Relaxed structures from a DFT study of C on Sb's site at the intrinsic stacking fault on (111) in GaSb (F-43m)

They can include metastable forms and reference structures, such as a clean host or a free molecule. Learned potentials proposed many of the starting structures, and made any amorphous part.

A guest at one site (CGa96Sb95, charge -1), relaxed in r2SCAN:
192
Lattice="13.009 -7.5107 0 0 15.0215 0 0 0 28.3559" pbc="T T T"
Sb 0.069 0.04 2.493
Sb 4.267 0.04 2.493
Sb 2.168 3.675 2.493
Sb 10.854 -3.763 2.614
Sb 6.493 -3.75 2.617
Sb 8.662 0.007 2.616
Sb 6.492 3.748 2.614
Sb 10.853 3.761 2.617
Sb -0.001 7.498 2.617
Sb 4.337 7.498 2.616
Sb 8.683 7.518 2.617
Sb 2.169 11.282 2.614
Ga 6.446 -1.217 3.423
Ga 2.169 6.191 3.423
Ga 10.9 6.293 3.423
Ga 8.677 -4.995 3.495
Ga 10.833 -1.26 3.495
Ga 2.169 -1.223 3.499
Ga 0.025 2.49 3.499
Ga 4.313 2.49 3.499
Ga 8.67 2.516 3.495
Ga 6.513 6.251 3.495
Ga 0.013 10.012 3.495
Ga 4.325 10.012 3.495
Sb 6.478 -1.236 6.108
Sb 2.168 6.228 6.108
Sb 10.868 6.275 6.108
Sb 8.67 -5.003 6.157
Sb 10.837 -1.251 6.157
Sb 2.168 -1.249 6.158
Sb 0.003 2.503 6.158
Sb 4.335 2.503 6.158
Sb 8.676 2.508 6.157
Sb 6.51 6.26 6.157
Sb 0.002 10.01 6.157
Sb 4.335 10.01 6.157
Ga 10.844 -6.258 7.04
Ga 4.335 -2.501 7.04
Ga 8.651 -2.49 7.02
Ga 6.503 1.253 7.04
Ga 10.842 1.252 7.047
Ga 0.001 5.005 7.04
Ga 4.336 5.006 7.039
Ga 8.696 5.021 7.02
Ga 2.169 8.737 7.02
Ga 6.505 8.763 7.047
Ga 0.002 12.52 7.04
Ga 2.169 1.252 7.052
Sb 4.339 -2.503 9.701
Sb 8.663 -2.498 9.688
Sb 6.506 1.25 9.701
Sb 2.168 1.252 9.71
Sb 10.841 1.252 9.709
Sb 0.001 5.009 9.701
Sb 4.335 5.009 9.701
Sb 8.683 5.013 9.688
Sb 13.007 5.007 9.701
Sb 2.168 8.751 9.688
Sb 6.505 8.763 9.709
Sb 10.84 8.761 9.701
Ga 6.506 -3.753 10.602
Ga 10.836 -3.752 10.584
Ga 0 0 10.6
Ga 4.338 0 10.6
Ga 8.672 -0.001 10.602
Ga 2.169 3.757 10.6
Ga 6.511 3.759 10.584
Ga 10.841 3.757 10.602
Ga 0.002 7.511 10.602
Ga 4.336 7.511 10.602
Ga 8.674 7.51 10.602
Ga 2.169 11.26 10.584
Sb 13.008 -7.511 13.275
Sb 6.506 -3.753 13.279
Sb 10.84 -3.755 13.265
Sb 4.337 0 13.275
Sb 8.671 -0.003 13.279
Sb 2.168 3.757 13.275
Sb 6.505 3.756 13.265
Sb 10.838 3.758 13.279
Sb 0.003 7.512 13.279
Sb 4.333 7.512 13.279
Sb 8.673 7.508 13.279
Sb 2.168 11.265 13.265
Ga 10.84 -6.256 14.175
Ga 8.678 -2.507 14.185
Ga 13.006 -2.506 14.175
Ga 2.167 1.252 14.172
Ga 6.503 1.254 14.175
Ga 10.84 1.252 14.173
Ga 4.337 5.005 14.175
Ga 8.666 5.003 14.185
Ga 2.167 8.769 14.185
Ga 6.503 8.762 14.173
Ga 0.002 12.517 14.175
Ga 4.332 12.517 14.175
Sb 10.844 -6.259 16.85
Sb 4.336 -2.5 16.85
Sb 2.169 1.253 16.844
Sb 6.503 1.252 16.85
Sb 10.841 1.253 16.844
Sb 0.002 5.006 16.85
Sb 4.335 5.006 16.85
Sb 6.505 8.763 16.844
Sb 0.001 12.521 16.85
Sb 8.687 -2.511 16.86
Sb 8.659 5 16.86
Sb 2.169 8.78 16.86
Ga 6.508 -3.754 17.741
Ga 0.005 0.003 17.748
Ga 4.334 0.003 17.748
Ga 8.674 -0.001 17.741
Ga 2.169 3.752 17.748
Ga 10.84 3.757 17.741
Ga 0.002 7.513 17.741
Ga 4.336 7.513 17.74
Ga 8.673 7.51 17.741
Ga 10.859 -3.764 17.774
Ga 6.489 3.747 17.774
Ga 2.169 11.287 17.774
Sb 6.508 -3.754 20.393
Sb 10.873 -3.774 20.438
Sb 0.003 0.003 20.405
Sb 4.332 0.003 20.405
Sb 8.673 -0.003 20.393
Sb 6.471 3.737 20.438
Sb 2.168 3.751 20.405
Sb 10.837 3.757 20.393
Sb 0.003 7.513 20.393
Sb 4.333 7.513 20.393
Sb 8.672 7.507 20.393
Sb 2.168 11.305 20.438
Ga 8.677 -5.009 21.282
Ga 6.503 -1.25 21.287
Ga 10.845 -1.253 21.282
Ga 8.669 2.502 21.282
Ga 2.168 6.257 21.287
Ga 6.501 6.257 21.282
Ga 10.842 6.26 21.287
Ga 0 10.019 21.282
Ga 4.336 10.019 21.282
Ga 2.168 -1.201 21.364
Ga 0.043 2.479 21.364
Ga 4.293 2.479 21.364
Sb 8.675 -5.007 23.933
Sb 10.842 -1.254 23.933
Sb 6.486 -1.241 23.937
Sb 8.67 2.504 23.933
Sb 2.168 6.238 23.937
Sb 6.503 6.257 23.933
Sb 10.858 6.269 23.937
Sb 0.001 10.017 23.933
Sb 4.335 10.017 23.933
Sb 2.168 -1.151 24.043
Sb 0.087 2.453 24.043
Sb 4.249 2.454 24.043
Ga 10.857 -6.236 24.821
Ga 8.659 -2.495 24.8
Ga 12.998 -2.528 24.821
Ga 6.489 1.274 24.821
Ga 10.841 1.253 24.812
Ga 4.348 4.983 24.821
Ga 8.686 5.015 24.8
Ga 2.169 8.747 24.8
Ga 6.505 8.763 24.812
Ga 0.027 12.521 24.821
Ga 4.309 12.521 24.821
Ga 2.169 1.252 25.382
Sb 10.989 -6.268 27.463
Sb 8.661 -2.497 27.453
Sb 4.271 -2.371 27.463
Sb 6.356 1.243 27.463
C 2.168 1.252 27.452
Sb 10.841 1.252 27.463
Sb 0.082 4.884 27.463
Sb 4.255 4.883 27.463
Sb 8.684 5.014 27.453
Sb 2.168 8.749 27.453
Sb 6.505 8.762 27.463
Sb 0.066 12.651 27.463
Ga 0.474 0.274 28.139
Ga 3.863 0.274 28.139
Ga 2.169 3.209 28.139
Ga 10.848 -3.758 28.303
Ga 6.446 -3.701 28.317
Ga 8.596 0.024 28.317
Ga 6.5 3.753 28.303
Ga 10.901 3.811 28.317
Ga 0.018 7.433 28.317
Ga 4.319 7.432 28.317
Ga 8.75 7.535 28.317
Ga 2.169 11.273 28.303
